Relaxed structures from a DFT study of these cases:
- methoxo(methyl)bis(methylcyclopentadienyl)hafnium adsorbed on a full inhibitor layer of aniline (bound by aniline → C6H6N* + ½ H2; 2.0 per nm²) on bare W(110)
- the reaction Hf(MeCp)2Me(OMe) → C14H19HfO* + H* (by C-H scission; Hf(MeCp)2Me(OMe) = methoxo(methyl)bis(methylcyclopentadienyl)hafnium) at a full inhibitor layer of aniline (bound by aniline → C6H6N* + ½ H2; 2.0 per nm²) on bare W(110)
- the reaction [C6H5N]H* + Hf(MeCp)2Me(OMe) → [C6H5N]Hf(MeCp)2(OMe)* + CH4 (Hf(MeCp)2Me(OMe) = methoxo(methyl)bis(methylcyclopentadienyl)hafnium) at a full inhibitor layer of aniline (bound by aniline → C6H6N* + ½ H2; 2.0 per nm²) on bare W(110)
- methoxo(methyl)bis(methylcyclopentadienyl)hafnium adsorbed on a full inhibitor layer of aniline (bound by aniline → C6H6N* + ½ H2; 2.0 per nm²), less one molecule per cell, on bare W(110)

They can include metastable forms and reference structures, such as a clean host or a free molecule. Learned potentials proposed many of the starting structures, and made any amorphous part.

A slab (C26H32HfN2OW84), relaxed in r2SCAN+rVV10 with the first 42 atoms held:
146
Lattice="12.9382 0 0 -5.9863 11.47 0 0 0 27.5" pbc="T T F"
W 3.862 0.273 6
W 11.586 0.819 6
W 6.373 1.365 6
W 1.159 1.912 6
W 8.883 2.458 6
W 3.669 3.004 6
W -1.545 3.55 6
W 6.179 4.096 6
W 0.965 4.643 6
W 8.69 5.189 6
W 3.476 5.735 6
W -1.738 6.281 6
W 5.986 6.827 6
W 0.772 7.374 6
W 8.497 7.92 6
W 3.283 8.466 6
W -1.931 9.012 6
W 5.793 9.558 6
W 0.579 10.104 6
W -4.635 10.651 6
W 3.09 11.197 6
W 0 0 8.235
W 7.724 0.546 8.235
W 2.51 1.092 8.235
W 10.235 1.639 8.235
W 5.021 2.185 8.235
W -0.193 2.731 8.235
W 7.531 3.277 8.235
W 2.317 3.823 8.235
W 10.042 4.37 8.235
W 4.828 4.916 8.235
W -0.386 5.462 8.235
W 7.338 6.008 8.235
W 2.124 6.554 8.235
W -3.09 7.101 8.235
W 4.635 7.647 8.235
W -0.579 8.193 8.235
W 7.145 8.739 8.235
W 1.931 9.285 8.235
W -3.283 9.832 8.235
W 4.441 10.378 8.235
W -0.772 10.924 8.235
W 6.375 1.344 10.434
W 8.868 2.476 10.435
W 0.936 4.638 10.448
W 0.578 10.089 10.448
W 3.84 0.274 10.478
W 11.593 0.825 10.473
W 1.16 1.904 10.499
W 3.683 3.01 10.505
W -1.568 3.542 10.469
W 6.179 4.08 10.456
W 8.7 5.218 10.467
W 3.466 5.723 10.479
W -1.735 6.296 10.474
W 5.974 6.812 10.486
W 0.783 7.395 10.454
W 8.509 7.935 10.486
W 3.307 8.466 10.469
W -1.934 9.003 10.495
W 5.8 9.573 10.499
W -4.631 10.659 10.483
W 3.096 11.192 10.475
W 7.495 3.268 12.522
W 7.721 0.587 12.585
W -0.428 5.452 12.59
W 7.356 6.001 12.602
W 2.081 6.587 12.603
W 7.162 8.705 12.605
W 1.919 9.298 12.65
W -0.694 10.88 12.585
W 2.543 1.07 12.672
W 10.17 1.649 12.67
W 5.027 2.127 12.688
W -0.184 2.728 12.748
W 2.225 3.917 12.71
W 10.085 4.375 12.66
W 4.657 7.623 12.654
W -0.59 8.15 12.739
W -3.268 9.81 12.741
W 4.442 10.379 12.707
W 4.948 4.876 12.794
W -3.06 7.086 12.808
W -5.976 11.451 12.771
N 3.738 1.824 14.387
N 9.937 3.106 14.408
C 0.207 9.538 14.351
H -0.089 10.674 14.42
C 2.676 5.414 14.533
H 1.397 9.61 14.505
H -3.521 10.756 14.461
C 3.777 3.23 14.63
C 4.052 6.027 14.558
C 10.901 2.12 14.715
C 10.402 0.755 14.794
C 2.535 3.966 14.815
C 5.411 11.147 14.751
C 0.28 1.373 14.914
C -0.635 2.496 14.896
H 9.048 2.887 14.855
O -3.234 6.736 14.917
H 4.1 7.094 14.858
C 12.79 0.012 14.979
C 5.05 3.823 14.963
C 5.169 5.229 15.03
H 1.912 5.999 15.038
H 7.667 6.787 15.128
H 5.112 10.171 15.145
H 4.065 1.248 15.156
H 9.466 0.571 15.314
H 1.288 1.568 15.264
H 5.869 3.183 15.275
H 8.43 5.184 15.331
H -0.057 5.333 15.313
C -3.157 10.014 15.275
H 0.077 9.375 15.446
H -0.411 3.34 15.541
H 6.034 5.697 15.471
C 8.54 6.253 15.541
Hf -1.768 8.065 15.495
H -5.496 10.779 15.488
H 1.837 3.631 15.579
H 7.996 8.758 15.659
H 1.323 7.599 15.812
H -1.308 11.097 15.967
C -0.263 6.053 16.097
C -4.05 9.221 16.055
C -2.131 10.436 16.194
H 10.372 4.388 16.306
C 0.471 7.232 16.364
H 8.578 6.418 16.621
C -1.306 5.954 17.051
C -2.199 4.78 17.254
C -3.617 9.17 17.394
C -0.137 7.889 17.452
C -2.433 9.929 17.47
H -1.64 3.974 17.741
H 9.891 5.022 17.895
C -1.237 7.102 17.869
H 0.201 8.81 17.901
H -1.842 10.073 18.364
H 8.796 7.407 18.541
C -4.314 8.488 18.526
H 7.545 8.638 18.463
H -1.891 7.311 18.701
H -3.974 8.883 19.484
